Relaxed structures from a DFT study of these cases:
- an O vacancy with added H near the interface of amorphous HfO2 on amorphous InGaZn4O7
- an O vacancy near the interface of amorphous HfO2 on amorphous InGaZn4O7

They can include metastable forms and reference structures, such as a clean host or a free molecule. Learned potentials proposed many of the starting structures, and made any amorphous part.

A periodic cell (Ga11HHf40In11O156Zn44, charge +3), relaxed in HSE06:
263
Lattice="11 0 0 0 11 0 0 0 26.5684" pbc="T T T"
O 4.374 8.559 0.132
O 2.931 6.485 0.648
O 10.942 7.132 0.575
In 1.554 2.533 0.791
O 9.713 9.513 0.919
O 6.732 8.965 0.964
Zn 7.344 7.123 1.133
Zn 0.166 10.812 1.068
O 6.165 5.566 1.271
Zn 5.903 1.759 1.439
O 1.397 4.465 1.438
Zn 2.845 8.36 1.474
O 1.841 9.951 1.503
O 5.141 10.959 1.547
In 7.976 10.491 1.614
O 10.912 1.615 1.956
Zn 4.435 6.042 1.974
Zn 3.3 0.045 2.188
Zn 10.188 7.952 2.221
O 7.839 1.43 2.277
O 2.667 1.877 2.412
O 5.43 3.252 2.526
O 8.935 4.131 2.608
Zn 5.519 9.152 2.597
Ga 9.335 2.367 2.706
Zn 6.956 4.376 2.651
O 8.448 7.238 2.773
O 4.214 7.803 2.875
Zn 1.514 5.169 3.2
O 3.493 5.405 3.589
O 0.15 6.501 3.64
O 7.069 9.952 3.592
Zn 1.01 1.856 3.677
In 3.777 3.216 3.692
O 10.275 9.162 3.938
O 4.017 10.564 4.022
In 9.09 5.685 4.088
Zn 5.812 0.244 4.396
O 9.995 1.883 4.439
O 1.77 3.519 4.394
Zn 8.24 8.662 4.431
O 7.146 4.872 4.563
Ga 3.609 7.028 4.608
O 2.2 8.361 4.574
Zn 10.164 10.954 4.701
Ga 0.428 7.938 4.775
O 5.056 2.079 4.993
O 1.311 0.313 5.064
Ga 2.752 10.026 5.17
Zn 6.42 3.361 5.437
O 8.326 7.177 5.65
O 5.073 7.389 5.668
O 10.09 4.948 5.831
Zn 1.083 4.659 5.868
Zn 9.601 3.045 6.047
Zn 6.567 6.155 6.004
O 8.932 10.457 6.106
O 2.411 6.097 6.16
O 6.038 10.852 6.384
Ga 1.235 1.322 6.632
O 0.124 7.929 6.582
Zn 4.703 1.317 6.73
O 7.807 2.428 6.705
Zn 5.379 8.981 6.722
O 5.441 4.533 6.814
Ga 7.704 0.526 6.946
O 0.484 2.954 6.873
O 3.292 9.491 6.892
Zn 3.778 5.316 7.313
In 9.513 6.54 7.294
Zn 10.179 9.56 7.317
O 2.899 1.118 7.408
Zn 2.033 7.688 7.505
O 0.242 0.207 7.719
O 7.71 5.518 7.966
O 6.368 8.351 8.328
O 5.31 2.051 8.436
In 6.651 3.678 8.357
Ga 2.684 10.444 8.491
Zn 0.673 3.877 8.644
O 2.655 4.121 8.718
O 10.785 5.608 8.716
O 3.564 6.905 8.69
O 9.389 8.397 8.715
O 7.76 0.286 8.759
O 1.557 9.027 8.934
Zn 3.367 2.348 9.123
Ga 0.314 0.902 9.428
Zn 4.649 8.353 9.436
In 6.78 6.511 9.527
Zn 5.74 0.612 9.627
O 4.234 10.248 9.629
O 10.723 2.575 9.733
In 7.695 9.386 9.782
O 2.103 0.762 9.858
O 5.409 4.939 9.943
In 3.341 5.495 10.202
In 10.899 8.892 10.199
Zn 8.267 1.365 10.43
O 7.384 3.134 10.374
Ga 10.336 5.913 10.438
O 10.248 10.865 10.434
O 8.477 6.138 10.789
O 6.123 8.063 10.825
O 4.163 2.075 10.941
O 6.895 0.019 11.089
O 0.506 7.154 11.147
Zn 5.574 3.406 11.266
O 8.967 8.931 11.449
In 3.417 0.004 11.528
Zn 8.416 4.301 11.551
Zn 10.782 2.622 11.667
O 10.419 4.536 11.669
O 2.348 4.563 11.82
O 3.794 7.011 11.78
O 1.779 9.779 12.104
Zn 2.067 7.889 12.179
O 9.117 1.594 12.286
Zn 2.779 2.715 12.278
Zn 9.527 10.626 12.255
Zn 8.36 7.392 12.39
Ga 5.224 7.987 12.524
O 4.777 9.797 12.805
O 1.064 1.935 12.9
Zn 0.614 5.364 13.007
Zn 6.487 10.845 12.957
O 4.996 4.134 13.054
Zn 3.528 5.477 13.128
O 6.675 7.107 13.327
O 3.691 1.181 13.386
O 8.141 4.133 13.49
O 9.748 6.67 13.63
O 6.584 1.699 13.777
Ga 8.325 2.302 13.832
O 1.94 6.651 13.764
Zn 1.227 10.552 13.778
O 10.248 9.995 13.951
Zn 6.392 5.065 14.069
O 7.314 9.714 14.336
Zn 10.55 8.13 14.461
Hf 4.853 2.452 14.618
O 10.958 4.238 14.566
O 4.576 7.621 14.6
Zn 4.064 10.569 14.584
O 2.812 3.303 14.758
Hf 0.781 2.382 14.871
Hf 9.255 5.257 15.044
O 9.587 1.689 15.116
O 2.544 9.54 15.067
H 2.804 4.045 15.393
Hf 6.593 7.903 15.358
O 1.12 0.539 15.479
O 7.399 6.047 15.509
Hf 2.734 7.46 15.505
Hf 8.874 10.394 15.476
O 5.604 3.929 15.719
O 4.785 0.921 15.954
O 0.707 8.092 16.011
O 8.656 8.368 16.029
O 8.335 3.89 16.212
O 2.382 5.699 16.42
O 7.666 0.689 16.502
O 10.233 6.026 16.648
O 1.077 3.01 16.797
O 5.965 9.381 16.802
Hf 1.429 10.05 16.885
O 10.308 10.005 16.87
O 5.611 6.819 16.971
Hf 8.766 2.293 17.248
Hf 6.49 4.901 17.313
O 3.017 8.456 17.339
Hf 0.874 4.953 17.382
Hf 10.136 7.971 17.473
Hf 5.891 0.349 17.574
Hf 4.83 8.265 18.067
O 1.868 0.526 18.161
O 7.275 2.984 18.341
O 10.197 3.675 18.285
O 10.066 1.105 18.363
O 4.953 4.577 18.532
Hf 0.818 2.096 18.648
O 7.833 6.029 18.619
O 0.641 8.912 18.642
O 4.742 10.161 18.829
O 7.392 0.328 19.006
O 0.205 6.189 18.993
O 8.858 8.678 18.952
O 5.092 1.678 19.143
O 1.926 4.069 19.116
Hf 9.317 5.058 19.498
Hf 9.197 10.663 19.623
O 5.658 7.593 19.815
Hf 4.132 3.471 19.905
Hf 7.052 2.048 20.31
Hf 7.655 7.791 20.346
Hf 4.298 0.15 20.49
Hf 1.18 8.866 20.524
O 0.369 2.027 20.608
O 8.424 3.658 20.595
Hf 1.503 5.549 20.606
O 2.682 7.356 20.662
O 2.4 10.397 20.758
O 8.82 1.157 20.896
O 3.139 1.813 20.887
O 10.741 10.262 21.017
O 5.749 3.445 21.108
O 10.676 4.663 21.092
O 8.844 6.443 21.07
O 3.26 4.702 21.342
O 8.201 9.602 21.265
O 6.017 0.636 21.451
Hf 4.649 7.422 21.656
O 0.211 7.477 21.728
Hf 9.79 2.722 21.786
O 4.698 9.497 21.75
Hf 1.524 0.913 21.881
O 6.662 8.018 22.223
O 5.642 5.868 22.498
O 1.337 5.605 22.658
Hf 10.008 5.929 22.732
Hf 6.474 10.088 22.706
O 7.749 2.527 22.775
O 1.47 2.889 22.879
Hf 9.863 9.95 22.934
Hf 6.421 4.084 22.99
O 1.228 9.49 22.98
O 10.72 1.046 23.051
O 10.121 3.908 23.439
Hf 2.76 4.27 23.361
O 3.595 7.453 23.384
O 8.118 5.474 23.504
Hf 1.57 7.515 23.468
O 2.565 0.683 23.633
O 4.585 3.365 23.642
O 9.049 8.121 23.628
O 8.207 10.851 23.604
Hf 7.066 7.129 24.118
O 5.687 0.565 24.235
O 6.071 8.934 24.514
Hf 0.317 2.434 24.611
O 10.957 6.7 24.562
Hf 7.645 1.477 24.724
Hf 4.064 1.726 24.871
O 2.479 5.668 24.869
O 10.657 9.816 24.877
O 7.116 3.556 25.048
Hf 1.782 10.353 24.952
Zn 9.02 4.075 25.14
O 5.589 6.086 25.168
O 9.429 2.02 25.286
O 2.35 2.962 25.291
O 2.075 8.372 25.271
Hf 3.905 7.134 25.465
Hf 9.877 8.143 25.7
O 3.601 10.954 25.813
O 10.945 4.08 25.862
O 8.159 7.161 25.886
O 0.899 0.922 26.02
Hf 5.521 10.127 26.155
Zn 5.836 4.359 26.314
O 7.21 0.366 26.359
O 5.013 2.548 26.385
Hf 1.094 5.672 26.437

A periodic cell (Ga11Hf40In11O157Zn44), relaxed in r2SCAN:
263
Lattice="11 0 0 0 11 0 0 0 26.5684" pbc="T T T"
O 4.386 8.559 0.101
O 2.921 6.447 0.644
O 10.899 7.111 0.591
In 1.526 2.544 0.8
O 9.693 9.503 0.904
O 6.732 8.959 0.956
Zn 0.116 10.816 1.074
Zn 7.311 7.108 1.162
O 6.149 5.547 1.283
O 1.87 9.972 1.262
Zn 5.871 1.779 1.47
O 1.302 4.474 1.46
Zn 2.856 8.357 1.458
O 5.166 10.962 1.522
In 7.962 10.498 1.635
O 10.869 1.601 1.967
Zn 4.411 5.992 1.975
Zn 3.303 0.038 2.113
Zn 10.145 7.941 2.231
O 7.792 1.46 2.263
O 2.64 1.848 2.416
O 5.38 3.264 2.55
O 8.9 4.144 2.609
Zn 5.51 9.133 2.6
Ga 9.298 2.379 2.728
Zn 6.923 4.362 2.675
O 8.398 7.261 2.787
O 4.198 7.783 2.842
Zn 1.456 5.169 3.223
O 3.443 5.391 3.574
O 0.104 6.515 3.628
O 7.036 9.963 3.597
Zn 0.977 1.832 3.677
In 3.731 3.202 3.739
O 10.263 9.176 3.911
O 3.985 10.546 3.956
In 9.04 5.706 4.103
Zn 5.769 0.237 4.403
O 1.703 3.505 4.393
O 9.951 1.881 4.458
O 2.182 8.364 4.517
Zn 8.203 8.727 4.521
O 7.096 4.873 4.584
Ga 3.573 7 4.615
Zn 10.145 10.955 4.695
Ga 0.41 7.949 4.766
O 5.029 2.045 5.008
O 1.281 0.302 5.052
Ga 2.741 10.023 5.15
Zn 6.385 3.347 5.447
O 5.057 7.385 5.642
O 8.285 7.192 5.661
O 10.059 4.948 5.835
Zn 1.05 4.662 5.879
Zn 9.571 3.048 6.072
O 2.392 6.083 6.125
Zn 6.526 6.141 6.055
O 8.873 10.378 6.057
O 5.987 10.818 6.391
Ga 1.206 1.33 6.621
O 0.124 7.941 6.581
O 7.781 2.397 6.697
Zn 4.687 1.314 6.764
O 5.388 4.49 6.836
Zn 5.314 8.94 6.774
Ga 7.671 0.485 6.917
O 0.463 2.971 6.893
O 3.266 9.481 6.876
In 9.488 6.547 7.3
Zn 10.171 9.566 7.306
O 2.869 1.115 7.404
Zn 3.73 5.288 7.354
Zn 2.014 7.682 7.505
O 0.139 0.257 7.693
O 7.673 5.514 7.941
In 6.666 3.633 8.361
O 6.263 8.325 8.385
O 5.258 2.036 8.492
Ga 2.693 10.453 8.494
O 3.503 6.856 8.618
O 7.713 0.266 8.742
Zn 0.643 3.883 8.668
O 10.741 5.599 8.727
O 9.357 8.402 8.697
O 2.604 4.131 8.845
O 1.529 9.062 8.914
Zn 3.338 2.357 9.158
Ga 0.283 0.926 9.416
In 6.754 6.476 9.545
Zn 4.532 8.29 9.537
Zn 5.773 0.546 9.587
O 4.231 10.24 9.65
O 10.675 2.593 9.774
In 7.68 9.358 9.79
O 2.078 0.787 9.854
O 5.366 4.943 10.055
In 10.869 8.909 10.183
In 3.299 5.561 10.302
Zn 8.316 1.337 10.431
O 7.424 3.11 10.408
O 10.16 10.901 10.398
Ga 10.307 5.916 10.457
O 8.457 6.107 10.867
O 6.269 8.047 10.905
O 4.116 2.115 11.017
O 6.902 0.023 11.115
O 0.491 7.16 11.111
Zn 5.616 3.37 11.268
O 3.697 7.435 11.356
O 8.995 8.908 11.488
In 3.432 0.005 11.556
Zn 8.464 4.259 11.613
Zn 10.784 2.615 11.71
O 10.488 4.555 11.717
O 2.472 4.728 12.139
Zn 2.008 7.984 12.139
O 1.724 9.905 12.131
Zn 2.756 2.752 12.242
O 9.168 1.573 12.345
Zn 9.546 10.612 12.265
Zn 8.279 7.416 12.445
Ga 5.163 7.976 12.417
O 4.778 9.758 12.899
O 1.112 2.031 12.958
Zn 0.663 5.373 13.037
Zn 6.543 10.741 12.967
O 5.25 3.992 13.17
O 6.541 7.139 13.427
O 3.718 1.161 13.478
O 8.258 4.106 13.568
Zn 3.629 5.046 13.672
O 1.364 7.056 13.777
Zn 1.19 10.721 13.794
O 6.679 1.586 13.871
Ga 8.4 2.284 13.901
Zn 6.593 5.175 13.859
O 9.427 6.702 13.912
O 10.289 9.966 13.946
O 3.989 7.05 13.97
Zn 10.7 8.072 14.26
O 7.365 9.617 14.325
Hf 4.947 2.335 14.581
O 10.988 4.294 14.66
Zn 4.087 10.506 14.674
O 2.976 3.468 14.794
Hf 1.053 2.596 14.951
O 4.578 7.808 15.107
O 2.448 9.622 15.091
O 9.535 1.649 15.25
Hf 9.313 5.25 15.322
O 1.118 0.695 15.504
Hf 2.474 7.572 15.495
Hf 6.751 7.891 15.479
Hf 8.9 10.397 15.45
O 7.29 5.895 15.556
O 4.768 0.897 16.038
O 5.205 3.81 16.032
O 0.591 7.993 16.12
O 8.571 8.407 16.207
O 8.198 3.81 16.275
O 7.615 0.581 16.517
O 2.828 5.872 16.476
O 5.849 9.343 16.763
O 10.312 10.042 16.787
O 1.606 3.022 16.861
Hf 3.318 4.114 16.947
Hf 1.378 10.193 16.934
O 9.777 6.023 17.127
O 5.757 6.764 17.171
Hf 8.74 2.171 17.303
Hf 6.579 4.835 17.378
O 2.894 8.574 17.387
Hf 5.907 0.301 17.639
Hf 10.145 7.979 17.551
Hf 4.735 8.214 18.044
O 1.913 0.622 18.162
O 10.209 3.521 18.169
O 10.123 1.032 18.374
O 7.182 2.901 18.351
O 4.736 4.403 18.45
Hf 0.814 2.219 18.611
O 0.466 9.2 18.698
O 7.686 5.828 18.843
O 4.876 10.046 18.921
O 7.49 0.356 19.014
O 8.766 8.645 18.967
O 5.053 1.593 19.188
O 2.239 3.91 19.16
Hf 9.545 5.122 19.25
O 0.236 6.595 19.29
Hf 9.294 10.601 19.647
O 5.575 7.528 19.824
Hf 4.147 3.31 20.1
Hf 7.627 7.659 20.324
Hf 7.178 2.04 20.357
O 8.612 3.615 20.433
Hf 1.603 5.492 20.41
Hf 1.131 8.775 20.479
Hf 4.347 0.044 20.556
O 0.55 1.986 20.596
O 2.663 7.361 20.648
O 2.419 10.298 20.67
O 8.927 1.109 20.919
O 10.825 4.615 20.908
O 8.933 6.396 21.029
O 3.279 1.716 21.128
O 5.856 3.469 21.108
O 10.849 10.313 21.071
O 8.293 9.519 21.297
O 6.116 0.565 21.442
O 3.388 4.787 21.368
Hf 9.93 2.729 21.68
Hf 4.642 7.385 21.679
O 4.71 9.46 21.837
Hf 1.55 0.75 21.926
O 10.985 7.87 22.055
O 6.678 7.973 22.183
O 1.32 5.77 22.489
O 5.686 5.868 22.558
O 7.783 2.539 22.691
Hf 10.055 5.926 22.661
Hf 6.584 10.031 22.693
O 1.515 2.991 22.864
Hf 9.924 9.831 22.913
O 10.773 1.05 23.035
Hf 6.464 4.075 23.022
O 1.462 9.647 23.06
O 10.176 3.927 23.329
Hf 2.764 4.382 23.311
O 3.565 7.408 23.394
O 8.166 5.456 23.511
Hf 1.526 7.613 23.52
O 4.57 3.407 23.628
O 8.275 10.838 23.578
O 8.901 8.148 23.74
O 2.475 0.825 23.77
Hf 7.061 7.095 24.124
O 5.713 0.589 24.22
O 6.098 8.918 24.498
Hf 0.394 2.417 24.563
O 10.912 6.691 24.562
Hf 7.699 1.447 24.679
O 2.398 5.688 24.84
O 10.704 9.704 24.845
Hf 4.082 1.778 24.861
O 7.125 3.526 25.02
Zn 9.053 4.089 25.046
Hf 1.825 10.369 25.082
O 9.469 2.048 25.211
O 5.563 6.046 25.19
O 2.074 8.35 25.334
O 2.361 2.982 25.373
Hf 3.885 7.105 25.478
Hf 9.808 8.108 25.72
O 10.938 4.085 25.801
O 3.662 10.983 25.817
O 8.118 7.054 25.928
O 0.843 0.921 26.039
Hf 5.557 10.131 26.122
O 7.277 0.331 26.314
Zn 5.86 4.351 26.317
O 5.027 2.565 26.405
Hf 1.05 5.665 26.435
